Relaxed surfaces of La6Rh5 (P-31c)

Miller indices refer to the conventional cell with roughly a = 7.5 Å, c = 12.1 Å. A slab's termination, or an adsorbate's site, needn't be the most stable one. Unless it was free, the lattice is the bulk crystal's, which may come from another functional.

A (0001) slab (12 La and 10 Rh atoms), relaxed in r2SCAN with the first 8 atoms held:
22
Lattice="7.5267 0 0 -3.7633 6.5183 0 0 0 27.7384" pbc="T T F"
La 1.245 2.172 12.324
La -2.505 4.354 12.324
La 1.26 6.511 12.324
Rh 0 0 13.869
Rh 0 4.346 13.869
La -1.245 2.172 15.415
La 2.505 4.354 15.415
La -1.26 6.511 15.415
Rh 3.763 2.173 8.298
La 2.52 0.018 9.335
La 6.252 2.173 9.335
La 2.519 4.327 9.335
Rh 0 0 10.757
Rh 0 4.346 10.763
Rh 3.763 2.173 11.03
Rh 0 0 16.752
Rh 0 4.346 16.953
Rh 3.763 2.173 17.079
La 1.239 2.158 18.414
La -2.515 4.366 18.414
La 1.275 6.513 18.414
Rh 0 0 19.482

A (0001) slab (12 La and 10 Rh atoms), relaxed in r2SCAN with the first 11 atoms held:
22
Lattice="7.5267 0 0 -3.7633 6.5183 0 0 0 26.1931" pbc="T T F"
Rh 0 0 10.845
Rh 3.763 2.173 10.792
Rh 0 4.346 10.898
La 1.245 2.172 12.324
La -2.505 4.354 12.324
La 1.26 6.511 12.324
Rh 0 0 13.869
Rh 0 4.346 13.869
La -1.245 2.172 15.415
La 2.505 4.354 15.415
La -1.26 6.511 15.415
Rh 3.763 2.173 8.112
Rh 0 0 8.163
La 2.517 0.003 9.198
La 6.266 2.179 9.198
La 2.507 4.337 9.198
Rh 0 4.346 16.949
Rh 0 0 16.954
Rh 3.763 2.173 17.037
La 1.246 2.175 18.329
La -2.502 4.352 18.329
La 1.257 6.509 18.329

A (11-20) slab (36 La and 30 Rh atoms), relaxed in r2SCAN:
66
Lattice="12.0984 0 0 0 13.0366 0 0 0 25.6867" pbc="T T F"
La 4.634 0.106 8.036
La 4.211 4.427 7.984
La 11.028 4.36 7.958
La 10.26 8.609 7.984
La 4.979 8.677 7.958
La 10.684 12.931 8.036
Rh 5.852 2.089 9.004
Rh 0.064 2.236 9.007
Rh 0.088 6.428 9.035
Rh 3.04 6.476 9.043
Rh 6.138 6.609 9.035
Rh 9.089 6.561 9.043
Rh 6.114 10.8 9.007
Rh 11.902 10.947 9.004
Rh 2.903 2.189 9.076
Rh 8.952 10.848 9.076
La 7.557 4.372 10.236
La 1.508 8.665 10.236
La 1.465 0.044 10.358
La 7.514 12.993 10.358
La 1.483 4.332 10.494
La 7.532 8.704 10.494
La 4.561 2.147 11.558
La 10.61 2.2 11.645
La 4.584 6.54 11.551
La 10.633 6.497 11.551
La 4.561 10.837 11.645
La 10.61 10.889 11.558
Rh 6.124 4.356 12.748
Rh 0.075 8.681 12.748
Rh 0 0 12.843
Rh 3.025 0.001 12.843
Rh 6.049 0 12.843
Rh 9.074 -0.001 12.843
Rh 9.074 4.363 12.843
Rh 3.025 8.674 12.843
Rh 12.024 4.356 12.939
Rh 5.975 8.681 12.939
La 7.537 2.2 14.042
La 1.488 10.837 14.042
La 1.489 2.147 14.129
La 1.465 6.54 14.135
La 7.514 6.497 14.135
La 7.538 10.889 14.129
La 4.566 4.332 15.192
La 10.616 8.704 15.192
La 4.584 0.044 15.329
La 10.633 12.993 15.329
La 10.591 4.372 15.45
La 4.542 8.665 15.45
Rh 3.146 2.189 16.611
Rh 3.01 6.476 16.643
Rh 9.059 6.561 16.643
Rh 9.196 10.848 16.611
Rh 0.197 2.089 16.683
Rh 5.985 2.236 16.68
Rh 5.961 6.428 16.652
Rh 12.01 6.609 16.652
Rh 12.034 10.8 16.68
Rh 6.246 10.947 16.683
La 1.415 0.106 17.65
La 1.839 4.427 17.703
La 7.119 4.36 17.728
La 7.888 8.609 17.703
La 1.07 8.677 17.728
La 7.464 12.931 17.65

A (10-10) slab (24 La and 20 Rh atoms), relaxed in r2SCAN:
44
Lattice="7.5267 0 0 0 12.0984 0 0 0 26.5038" pbc="T T F"
La 5.241 1.288 7.877
La 2.286 4.761 7.877
La 5.244 7.712 7.886
La 2.282 10.435 7.886
Rh 0.294 6.177 7.954
Rh 0 9.074 8.027
Rh 7.232 11.971 7.954
Rh 3.763 3.025 9.761
Rh 3.839 6.089 9.867
Rh 3.763 9.074 9.92
Rh 3.687 12.059 9.867
La 1.279 1.458 9.992
La 6.248 4.592 9.992
La 1.284 7.551 10.143
La 6.243 10.597 10.143
La 5.009 1.484 12.065
La 2.518 4.565 12.065
Rh 7.525 0.074 12.249
Rh 0 3.025 12.171
Rh 0.002 5.975 12.249
La 5.009 7.525 12.167
La 2.518 10.622 12.167
La 1.245 1.476 14.337
La 6.282 4.573 14.337
Rh 3.761 6.123 14.255
Rh 3.763 9.074 14.333
Rh 3.765 12.024 14.255
La 1.246 7.534 14.439
La 6.281 10.614 14.439
La 5.047 1.502 16.361
La 2.48 4.547 16.361
La 5.042 7.507 16.512
La 2.484 10.641 16.512
Rh 0.076 0.04 16.637
Rh 0 3.025 16.583
Rh 7.451 6.01 16.637
Rh 0 9.074 16.743
Rh 4.058 0.128 18.55
Rh 3.763 3.025 18.476
Rh 3.469 5.921 18.55
La 1.481 1.663 18.618
La 6.046 4.386 18.618
La 1.477 7.338 18.627
La 6.049 10.81 18.627

A (10-11) slab (48 La and 40 Rh atoms), relaxed in r2SCAN:
88
Lattice="14.2486 0 0 -3.9759 14.5188 0 0 0 27.1169" pbc="T T F"
Rh 0.315 0.238 8.113
La 4.58 2.771 8.334
La 2.54 10.119 8.341
La 0.45 2.731 8.534
La -1.467 9.839 8.747
Rh 3.335 12.294 8.947
La 11.835 0.467 8.993
Rh 5.27 5.069 8.984
La 9.434 7.755 9.13
Rh 2.692 0.928 9.365
Rh 0.549 8.177 9.385
La 7.895 0.698 9.635
La 5.68 7.98 9.64
Rh 12.261 3.267 9.763
Rh 10.338 10.362 9.761
La 0.541 13.24 9.912
La 2.5 5.925 9.966
Rh 7.663 6.125 10.15
Rh 5.658 13.355 10.205
La -1.386 6.06 10.271
La -3.378 13.31 10.386
Rh 5.28 1.394 10.69
Rh 3.219 8.647 10.717
La 9.627 3.949 10.833
La 7.62 11.189 10.86
Rh 0.519 4.147 11.116
Rh -1.401 11.315 11.14
La 5.739 4.17 11.505
Rh 10.266 6.649 11.529
La 3.759 11.458 11.548
Rh 8.219 13.917 11.553
La 2.564 1.995 11.866
La 0.594 9.252 11.935
Rh 7.774 2.083 12.128
Rh 5.736 9.341 12.149
La 12.803 2.239 12.268
La 10.864 9.44 12.307
Rh 3.022 4.765 12.551
Rh 1.061 12.043 12.551
La 9.7 0.112 12.891
La 7.717 7.364 12.9
La 5.733 0.252 13.318
La 3.783 7.483 13.357
Rh 10.282 2.827 13.565
Rh 8.276 10.058 13.552
La 0.526 5.403 13.76
La -1.424 12.634 13.799
La 10.841 5.521 14.217
La 8.858 12.774 14.226
Rh 3.248 0.843 14.566
Rh 1.287 8.121 14.566
La 7.694 3.446 14.81
La 5.755 10.646 14.849
Rh 12.821 3.545 14.968
Rh 10.783 10.802 14.989
La 3.715 3.634 15.182
La 1.745 10.891 15.251
La 0.55 1.428 15.569
Rh 8.291 6.237 15.588
La -1.43 8.716 15.612
Rh 6.362 13.487 15.564
Rh 5.71 1.57 15.976
Rh 3.79 8.739 16.001
La 10.937 1.696 16.257
La 8.93 8.936 16.284
Rh 1.089 4.238 16.4
Rh -0.971 11.492 16.427
La 3.711 14.094 16.731
La 5.695 6.826 16.846
Rh 8.924 14.049 16.912
Rh 10.895 6.761 16.967
La 1.808 6.961 17.151
La -0.208 14.165 17.205
Rh 8.219 2.523 17.356
Rh 6.296 9.619 17.354
La 12.877 4.906 17.477
La 10.662 12.187 17.482
Rh 3.76 4.708 17.732
Rh 1.617 11.958 17.751
La 9.124 5.131 17.986
Rh -0.961 7.817 18.133
La 6.723 12.418 18.124
Rh 0.974 0.591 18.169
La 5.776 3.047 18.37
La 3.859 10.155 18.582
La 1.769 2.767 18.776
La -0.271 10.115 18.783
Rh 3.993 12.648 19.004
